Relaxed surfaces of Zn20Sb3Al19As20S18 (Cm)

Miller indices refer to the conventional cell with roughly a = 17.1 Å, b = 19.8 Å, c = 13.7 Å, beta = 131.7°. A slab's termination, or an adsorbate's site, needn't be the most stable one. Unless it was free, the lattice is the bulk crystal's, which may come from another functional.

A (010) slab (38 Al, 40 As, 36 S, 6 Sb and 40 Zn atoms), relaxed in r2SCAN with the first 64 atoms held:
160
Lattice="13.0647 0 0 -2.4094 13.4945 0 0 0 32.1795" pbc="T T F"
As 10.094 3.035 13.001
Al 2.92 1.694 13.141
Zn -0.511 3.378 13.133
Al 7.546 11.721 13.087
As 1.704 13.079 13.142
Zn 4.091 13.474 13.073
S 0.623 1.275 13.201
S 6.571 4.596 13.197
Al 8.792 5.141 13.158
As 2.869 6.286 13.188
Zn 5.273 6.705 13.22
S -0.583 8.022 13.184
Al 1.707 8.413 13.156
As 8.916 9.722 13.201
Zn -1.765 10.129 13.199
S 5.277 11.427 13.196
Zn 0.107 0.029 15.133
S 7.106 1.252 15.133
Sb 9.543 1.68 15.133
As 3.509 2.945 15.133
Zn 5.893 3.404 15.133
S -0.047 4.612 15.133
Al 2.238 5.027 15.133
As 9.464 6.346 15.133
Zn -1.199 6.76 15.133
S 5.933 8.015 15.133
Al 8.203 8.433 15.133
As 2.306 9.687 15.133
Zn 4.695 10.076 15.133
S -1.135 11.429 15.133
Al 1.145 11.812 15.133
As 8.338 12.888 15.133
Zn 5.273 6.705 17.046
S 0.623 1.275 17.066
Al 2.92 1.694 17.125
Zn -0.511 3.378 17.134
S 6.571 4.596 17.069
Al 8.792 5.141 17.108
As 2.869 6.286 17.079
S -0.583 8.022 17.083
Al 1.707 8.413 17.11
As 8.916 9.722 17.066
Zn -1.765 10.129 17.068
S 5.277 11.427 17.07
As 1.704 13.079 17.125
Al 7.546 11.721 17.18
Zn 4.091 13.474 17.194
As 10.094 3.035 17.266
Zn -1.162 6.737 19.04
S -1.209 11.344 19.049
Zn 10.617 13.423 19.006
S 7.135 1.271 19.116
As 3.599 2.978 19.069
Zn 5.96 3.419 19.081
S 0.028 4.681 19.06
Al 2.324 5.042 19.084
As 9.529 6.297 19.102
Sb 5.913 8.006 19.116
Al 8.414 8.466 19.093
As 2.255 9.732 19.088
Zn 4.654 10.196 19.11
Al 1.047 11.814 19.1
As 8.202 13.03 19.066
Al 9.403 1.617 19.179
As 3.556 2.87 6.807
As 2.306 9.456 6.94
As 8.131 12.854 6.935
As 9.367 6.163 6.962
S -0.044 4.729 7.232
S 5.965 8.015 7.176
S -1.103 11.171 7.212
S 7.163 1.254 7.273
Al 2.158 4.644 7.636
Al 1.085 11.357 7.647
Zn 10.475 12.92 7.551
Al 9.358 1.299 7.664
Zn 5.765 3.098 7.673
Al 8.131 8.052 7.705
Zn 11.596 6.496 7.774
Zn 4.528 9.763 7.782
Al 3.112 1.749 8.927
Zn 5.312 6.661 9.031
Al 8.801 5.105 9.08
Al 1.716 8.444 9.084
Al 7.627 11.807 9.095
Zn 4.167 13.455 9.145
Sb 0.577 1.253 9.167
As 10.038 3.012 9.203
Zn 12.433 3.491 9.155
As 2.91 6.311 9.165
As 8.959 9.759 9.167
Zn -1.715 10.093 9.209
S 5.347 11.422 9.244
As 1.786 13.066 9.173
S 6.543 4.612 9.252
S -0.567 8.005 9.319
Al 9.404 1.616 11.11
As 3.53 2.913 11.111
As 9.529 6.27 11.141
As 2.234 9.697 11.143
S 7.135 1.275 11.185
Zn 5.912 3.395 11.227
S 0.042 4.666 11.222
Al 2.341 5.042 11.175
Sb 5.911 8.01 11.15
Al 8.436 8.461 11.173
Zn 4.619 10.204 11.211
S -1.201 11.357 11.243
Al 1.066 11.812 11.171
As 8.198 13.016 11.172
Zn -1.155 6.727 11.265
Zn 10.613 13.423 11.265
Zn 12.403 3.475 21.039
S -0.597 8.012 21.001
Al 1.681 8.384 21.03
Sb 0.576 1.238 21.078
Al 3.116 1.742 21.109
As 10.002 2.952 21.117
S 6.545 4.58 21.091
Al 8.804 5.065 21.071
As 2.857 6.261 21.124
As 8.895 9.688 21.149
Zn -1.788 10.139 21.064
S 5.354 11.425 21.067
Al 7.649 11.783 21.085
As 1.741 13.023 21.11
Zn 4.13 13.46 21.07
Zn 5.266 6.639 21.16
S 7.157 1.254 23.004
S -0.026 4.684 23.016
As 9.493 6.368 23.023
Zn -1.159 6.768 23.012
As 2.321 9.693 22.975
Zn 4.718 10.087 23.012
As 3.594 3.03 23.129
Zn 5.993 3.339 23.115
S 5.93 8.006 23.055
S -1.167 11.33 23.055
As 8.247 13.063 23.096
Al 9.441 1.695 23.187
Al 2.25 5.099 23.171
Al 8.214 8.445 23.184
Al 1.112 11.822 23.178
Zn 10.669 13.393 23.216
Zn 12.24 3.021 24.482
Zn 5.104 6.411 24.548
Zn 10.988 9.754 24.537
Zn 3.858 13.149 24.481
Al 2.791 1.285 24.558
Al 8.787 4.679 24.554
Al 7.474 11.368 24.586
S -0.633 7.967 24.934
S 5.269 11.327 24.942
S 6.593 4.644 24.971
S 0.618 1.265 25.079
As 9.995 2.771 25.3
As 2.842 6.136 25.293
Sb 1.779 8.556 25.29
As 8.738 9.493 25.329
As 1.628 12.887 25.307

A (010) slab (38 Al, 40 As, 36 S, 6 Sb and 40 Zn atoms), relaxed in r2SCAN:
160
Lattice="13.0647 0 0 -2.4094 13.4945 0 0 0 32.2786" pbc="T T F"
Sb 5.83 7.89 6.561
As 2.127 9.601 6.943
As 8.187 12.949 6.911
As 3.477 2.833 6.952
As 9.527 6.111 6.984
S 7.137 1.325 7.362
S 0.074 4.649 7.386
S -1.248 11.454 7.378
Al 8.192 8.058 7.516
Zn 4.465 9.824 7.565
Al 9.326 1.292 7.665
Al 2.287 4.743 7.735
Al 0.957 11.469 7.736
Zn 5.685 3.153 7.812
Zn 10.394 13.235 7.804
Zn 11.704 6.449 7.868
Zn 5.421 6.901 8.958
Al 7.577 11.769 8.957
Al 2.936 1.778 9.082
As 10.125 3.089 9.115
Al 8.812 5.21 9.104
Al 1.711 8.524 9.075
As 2.994 6.437 9.24
As 8.883 9.715 9.177
Zn -1.799 10.136 9.249
S 5.318 11.406 9.232
As 1.736 13.16 9.241
Zn 4.133 13.434 9.157
S 0.637 1.317 9.292
Zn -0.486 3.411 9.273
S 6.568 4.699 9.31
S -0.567 8.071 9.346
As 3.515 2.985 11.142
S 5.959 8.055 11.088
As 2.322 9.722 11.141
As 8.336 12.876 11.12
Zn 0.105 0.03 11.238
S 7.131 1.293 11.233
Sb 9.571 1.694 11.239
Zn 5.902 3.474 11.231
S 0.015 4.68 11.24
Al 2.313 5.121 11.188
As 9.468 6.368 11.151
Al 8.222 8.477 11.181
Zn 4.721 10.112 11.2
S -1.126 11.447 11.219
Al 1.16 11.851 11.227
Zn -1.197 6.804 11.278
Zn 5.313 6.778 13.028
S 0.639 1.314 13.133
S 6.589 4.649 13.144
Al 8.812 5.186 13.143
Al 1.737 8.469 13.139
As 8.941 9.753 13.119
Zn -1.743 10.169 13.146
S 5.299 11.467 13.12
Zn 6.527 0.027 13.25
Al 2.936 1.744 13.156
Zn -0.468 3.433 13.212
As 2.913 6.348 13.152
S -0.555 8.071 13.182
Al 7.571 11.751 13.205
As 1.726 13.132 13.201
As 10.133 3.09 13.344
As 3.618 3.016 15.112
Zn 5.979 3.46 15.138
S 0.065 4.729 15.137
As 9.558 6.335 15.143
Zn -1.134 6.779 15.12
Sb 5.936 8.047 15.131
As 2.285 9.779 15.126
S -1.187 11.39 15.117
As 8.226 13.072 15.093
Zn 10.639 13.467 15.091
S 7.164 1.319 15.168
Al 9.434 1.663 15.247
Al 2.359 5.09 15.153
Al 8.436 8.502 15.151
Zn 4.684 10.241 15.153
Al 1.069 11.856 15.169
Al 1.697 8.41 17.031
Sb 0.608 1.3 17.147
Al 3.108 1.755 17.128
Zn 12.421 3.494 17.126
Al 8.806 5.109 17.11
S -0.573 8.066 17.111
Zn -1.758 10.207 17.141
S 5.392 11.476 17.142
Al 7.687 11.838 17.125
As 1.821 13.083 17.136
Zn 6.603 0.032 17.159
As 10.022 3.032 17.152
S 6.55 4.643 17.161
As 2.899 6.325 17.186
Zn 5.311 6.72 17.188
As 8.945 9.764 17.167
As 2.396 9.837 18.935
Zn -1.21 6.774 19.029
S 7.182 1.324 19.097
Al 9.474 1.721 19.139
Zn 5.994 3.422 19.133
Al 2.243 5.004 19.074
As 9.463 6.385 19.078
S 5.967 8.061 19.145
Al 8.263 8.492 19.122
Zn 4.86 10.18 19.067
S -1.148 11.396 19.134
Al 1.075 11.934 19.136
As 8.241 13.095 19.126
As 3.613 3.006 19.159
S -0.029 4.72 19.158
Zn 13.05 0.031 19.25
Zn 6.54 0.057 21
Zn 5.433 6.777 21.04
S -0.606 8.04 21.045
Sb 1.834 8.442 21.039
Zn 11.23 10.221 21.047
S 5.343 11.428 21.039
Al 2.894 1.73 21.098
As 10.059 2.975 21.138
Zn 12.458 3.365 21.079
S 6.611 4.699 21.06
Al 8.897 5.104 21.051
As 8.842 9.732 21.137
Al 7.641 11.868 21.091
As 1.731 13.115 21.128
S 0.632 1.307 21.191
As 3.009 6.129 21.159
S 7.17 1.324 22.933
Zn 5.938 3.389 23.029
S -0.01 4.659 23.046
As 9.473 6.413 23.038
S 5.964 8.064 22.986
Zn 4.842 10.158 23.006
S -1.169 11.446 22.969
As 8.322 13.184 23.038
As 3.555 2.968 23.101
Zn -1.194 6.686 23.121
Al 9.448 1.777 23.204
Al 8.264 8.525 23.196
As 2.388 9.836 23.164
Al 1.075 11.957 23.174
Zn 0.093 0.154 23.321
Al 2.25 5.022 23.321
Zn 3.967 13.196 24.411
Al 8.694 4.722 24.543
Zn 5.067 6.487 24.475
Zn 11.013 9.9 24.466
Al 7.614 11.49 24.543
Al 1.589 8.039 24.614
Zn 12.202 3.076 24.714
Al 2.864 1.311 24.763
S 6.489 4.707 24.9
S -0.6 8.072 24.917
S 5.401 11.396 24.893
As 9.864 2.854 25.335
As 8.805 9.58 25.326
As 1.79 12.859 25.295
As 2.86 6.202 25.367
Sb 0.502 1.143 25.717

A (11-1) slab (19 Al, 20 As, 18 S, 3 Sb and 20 Zn atoms), relaxed in r2SCAN with the first 30 atoms held:
80
Lattice="13.0647 0 0 5.3277 11.9858 0 0 0 25.5641" pbc="T T F"
Al 5.285 1.54 10.835
As 5.998 3.863 10.858
S 3.014 1.305 11.181
Zn 7.683 10.972 11.186
Al 4.733 8.352 11.414
As 5.279 10.709 11.515
Zn 14.8 5.819 11.617
S 15.502 8.169 11.726
Al 11.853 3.162 11.965
As 12.401 5.54 11.988
Zn 8.947 0.598 12.218
S 9.564 2.92 12.273
Al 11.202 10.04 12.445
As 6.546 0.365 12.561
Zn 8.37 7.44 12.757
S 8.98 9.766 12.917
Al 5.495 4.832 13.037
As 6.008 7.202 13.129
Zn 2.355 2.148 13.34
Sb 2.995 4.591 13.431
As 13.016 1.939 13.705
Al 17.712 11.608 13.651
Zn 14.964 9.027 13.887
S 15.427 11.375 13.994
As 12.503 8.724 14.096
Al 11.812 6.345 14.191
Zn 8.984 3.814 14.436
S 9.544 6.203 14.513
Al 5.874 1.319 14.668
As 6.611 3.618 14.835
As 17.184 11.107 7.289
Zn 6.362 10.808 7.688
As 11.582 5.984 7.834
S 14.693 8.377 7.965
Al 16.824 8.885 8.063
Zn 13.864 6.268 8.344
S 8.993 3.235 8.406
As 5.847 0.99 8.456
Al 11.132 3.777 8.537
Sb 8.413 9.957 8.748
Zn 8.158 1.139 8.939
Al 10.854 10.717 8.958
S 2.321 4.727 9.214
As 5.2 7.316 9.182
Zn 7.576 7.675 9.41
As 12.428 2.183 9.742
Al 17.12 11.799 9.684
Zn 1.648 2.674 10.005
Al 4.299 5.278 10.084
Zn 14.245 9.345 10.108
S 14.86 11.658 10.126
Al 11.197 6.67 10.161
As 11.869 9.041 10.326
Zn 8.399 4.071 10.53
S 8.953 6.383 10.685
S 3.605 0.993 14.989
Zn 8.356 10.675 15.085
As 5.952 10.408 15.34
Al 5.4 8.028 15.413
S 16.118 7.913 15.606
Zn 15.387 5.637 15.74
Al 12.352 2.849 15.956
As 13.013 5.244 15.986
Zn 9.404 0.468 16.147
S 10.108 2.677 16.105
Sb 11.853 9.862 16.406
As 6.997 0.377 16.643
Al 5.614 4.941 16.578
Zn 2.582 2.258 16.724
S 9.48 9.457 16.688
Zn 8.825 7.028 16.774
Al 18.09 11.765 17.09
S 3.58 4.313 17.254
As 6.436 7.017 17.331
Zn 15.152 9.186 17.302
Al 11.987 6.58 17.705
As 13.578 1.867 17.843
S 16.027 11.246 17.759
As 13.034 8.701 18.378
S 10.056 6.113 18.452

A (001) slab (19 Al, 20 As, 18 S, 3 Sb and 20 Zn atoms), relaxed in r2SCAN with the first 38 atoms held:
80
Lattice="13.1165 0 0 -1.8469 12.9858 0 0 0 23.5642" pbc="T T F"
S 6.509 1.51 9.713
S 3.61 4.159 9.697
S 0.578 6.656 9.713
S 10.674 9.345 9.652
S 7.749 11.884 9.652
Zn 8.941 1.256 9.926
Zn -0.016 9.029 9.926
Zn 10.143 11.687 10.033
Zn 5.943 3.796 10.098
Zn 2.922 6.419 10.098
As 3.033 0.527 10.949
As 0.094 3.077 10.949
As 10.169 5.717 10.954
As 4.228 10.872 10.954
As 7.216 8.315 11.149
Al 2.468 2.844 11.233
Al 5.409 0.205 11.291
Al -0.559 5.384 11.291
Al 9.684 8.036 11.251
Al 6.593 10.719 11.251
Sb 9.552 1.969 12.272
S 6.513 4.557 12.291
S 3.594 7.09 12.291
Sb 0.604 9.734 12.272
S 10.7 12.329 12.281
Zn 12.044 1.682 12.576
Zn 8.94 4.393 12.607
Zn 3.091 9.47 12.607
Zn -0.03 12.16 12.576
Zn 5.905 6.804 12.659
As 3.023 3.483 13.521
As 5.942 0.842 13.572
As -0.003 6.001 13.572
As 10.07 8.655 13.565
As 7.151 11.188 13.565
Al 5.41 3.195 13.834
Al 2.401 5.806 13.834
Al 9.563 11.019 13.804
S 3.469 1.01 7.231
S 0.511 3.576 7.231
S 10.647 6.184 7.241
S 4.624 11.412 7.241
S 7.621 8.782 7.271
Zn 5.512 0.386 7.947
Zn -0.394 5.511 7.947
Zn 9.754 8.129 7.949
Zn 6.675 10.801 7.949
Zn 2.558 2.948 7.965
As 10.021 2.478 8.135
As 1.042 10.27 8.135
As 7.097 4.946 8.25
As 3.897 7.722 8.25
As 11.173 12.875 8.233
Al 12.378 2.17 8.679
Al 9.52 4.747 8.72
Al 3.36 10.093 8.72
Al 0.406 12.561 8.679
Sb 6.341 7.306 8.837
Al 8.332 0.53 14.082
Al -0.649 8.324 14.082
Zn 11.761 4.396 14.591
Zn 8.725 7.089 14.636
Zn 5.79 9.636 14.636
Zn 2.696 12.263 14.591
Zn 1.684 1.941 14.66
S 6.452 7.434 14.968
S 12.578 2.311 15.118
S 9.542 4.98 15.081
S 3.587 10.149 15.081
S 0.517 12.778 15.118
Al 11.121 0.743 15.833
Al 8.208 3.3 15.804
Al 2.111 8.591 15.804
Al -0.83 11.115 15.833
Al 5.098 5.874 15.898
As 5.89 3.673 16.227
As 2.807 6.348 16.227
As 9.976 11.495 16.201
As 8.861 1.117 16.482
As -0.142 8.93 16.482

A (110) slab (19 Al, 20 As, 18 S, 3 Sb and 20 Zn atoms), relaxed in r2SCAN with the first 31 atoms held:
80
Lattice="13.1165 0 0 5.963 12.3429 0 0 0 24.7942" pbc="T T F"
Al 14.405 3.206 10.422
S 5.457 1.2 10.552
S 8.355 7.358 10.659
Zn 10.74 7.503 11
Zn 7.79 1.33 11.077
As 17.98 11.561 11.054
As 14.96 5.443 11.179
Al 4.248 5.552 11.487
Al 7.259 11.74 11.484
S 8.36 3.575 11.666
S 11.356 9.74 11.674
Zn 10.787 3.746 11.978
As 1.941 1.637 12.148
Zn 13.73 9.885 12.072
As 4.849 7.801 12.162
Al 4.315 1.743 12.5
Al 7.232 7.926 12.598
S 11.386 5.972 12.718
S 14.318 12.081 12.762
Zn 16.751 12.116 13.092
As 4.87 3.999 13.243
Zn 13.765 5.999 13.187
As 7.853 10.176 13.243
Al 10.245 10.297 13.637
Al 7.257 4.099 13.656
Sb 11.398 2.119 13.805
S 14.367 8.286 13.821
Zn 13.89 2.212 14.212
Zn 16.741 8.428 14.153
As 4.88 0.217 14.267
As 7.857 6.348 14.33
Sb 14.999 6.664 6.865
Sb 7.526 2.357 7.29
S 12.662 0.359 7.4
As 12.022 10.752 7.534
As 8.676 4.741 7.644
Al 13.059 8.54 7.629
Zn 4.176 6.9 8.106
Zn 1.52 0.745 8.295
S 5.391 8.855 8.444
S 2.646 2.667 8.598
Al 10.856 4.675 8.608
Al 14.03 11.073 8.729
Zn 5.194 2.797 8.786
As 11.774 6.89 8.941
As 8.987 0.896 9.021
Al 11.486 0.777 9.196
Al 14.213 6.775 9.361
Zn 7.427 9.079 9.395
S 5.301 5.145 9.492
S 8.455 11.157 9.542
Zn 10.938 11.191 9.745
Zn 7.705 5.13 9.813
As 11.988 3.043 10.006
As 14.877 9.19 10.034
Al 17.346 9.349 10.337
Al 7.279 0.219 14.745
Al 10.346 6.528 14.723
S 17.394 10.569 14.841
S 14.371 4.466 14.865
Zn 3.592 4.62 15.222
Zn 6.706 10.957 15.253
As 7.867 2.576 15.42
As 11.076 8.783 15.371
Zn 3.443 1.211 15.881
Zn 6.291 7.429 15.894
Al 13.623 8.946 15.869
S 1.304 0.708 16.01
S 3.774 6.879 15.975
Al 10.114 3.256 16.091
Al 16.043 11.828 16.125
Zn 5.899 2.968 16.515
Al 13.292 5.583 16.461
Zn 9.051 9.019 16.486
As 11.41 1.405 16.615
As 13.831 11.216 16.707
As 10.895 5.43 16.833
S 6.953 9.273 17.046
S 3.846 3.163 17.098
As 14.901 7.264 17.35
